Relaxed point defects in Cu3SbTe4 (I-42m)

Each is one defect in a periodic cell, named by the atoms that it adds and removes. Nearby atoms may have rearranged, and its site needn't be the most stable one. Unless it was free, the lattice is the bulk crystal's, which may come from another functional.

One interstitial P atom (Cu24PSb8Te32), relaxed in r2SCAN+rVV10 with the lattice free:
65
Lattice="-12.0992 -0.0333 0.0142 6.0193 -6.0193 12.1088 24.1712 0.0938 24.2176" pbc="T T T"
Cu -9.013 -0.123 3.126
Te -4.363 -1.635 4.382
Te 1.708 -1.726 4.46
Sb 0 -0.019 6
Cu -3.035 -2.996 6.092
Te -1.606 -1.617 7.694
Te 4.449 -1.632 7.67
Cu 0.039 -3.022 9.038
Cu 3.003 -0.058 9.038
Cu -6.026 -3.026 9.077
Cu -3.008 -0.012 9.085
Te 4.59 -4.609 10.344
Te -1.375 -4.635 10.406
Te 7.486 -1.394 10.449
Te 1.42 -1.439 10.477
Cu -0.008 -0.011 12.04
Cu 6.047 0.012 12.023
Cu 5.919 -5.938 12.095
Sb -2.936 -3.004 12.107
Sb 3.041 -3.06 12.191
Te 1.255 -4.701 13.737
Te 4.682 -1.274 13.737
Te 10.73 -1.305 13.727
Te 7.503 -4.682 13.798
P 4.856 -4.875 13.978
Cu -0.047 -3.02 15.139
Cu 9.029 -0.002 15.129
Cu 3.068 -5.926 15.158
Cu 5.908 -3.087 15.158
Te 10.387 -4.328 16.521
Te 7.636 -1.675 16.491
Te 13.7 -1.586 16.499
Te 4.195 -4.214 16.801
Sb -0.033 -6.011 18.134
Sb 5.992 0.014 18.134
Cu 8.997 -3.003 18.2
Cu 14.89 -2.777 18.397
Te 7.617 -4.432 19.803
Te 10.425 -1.603 19.784
Te 13.636 -4.377 19.887
Te 16.49 -1.523 19.887
Cu 6.012 -3.03 21.193
Cu 12.019 -2.945 21.245
Cu 9.026 -0.013 21.186
Te 10.636 -4.663 22.514
Te 16.69 -4.577 22.566
Te 19.527 -1.392 22.558
Te 13.406 -1.292 22.624
Cu 18.121 0.048 24.132
Sb 9.005 -3.102 24.216
Sb 15.069 -2.955 24.261
Te 13.405 -4.653 25.832
Te 19.438 -4.635 25.836
Te 16.766 -1.292 25.832
Te 22.815 -1.409 25.907
Cu 9.021 -5.991 27.247
Cu 18.135 -2.934 27.237
Cu 12.143 -3.045 27.343
Te 16.449 -4.335 28.583
Te 22.461 -4.293 28.63
Sb 18.074 -5.961 30.247
Cu 15.144 -3.03 30.34
Te 25.785 -4.374 31.887
Te 19.736 -4.331 31.893
Cu 21.078 -5.924 33.354
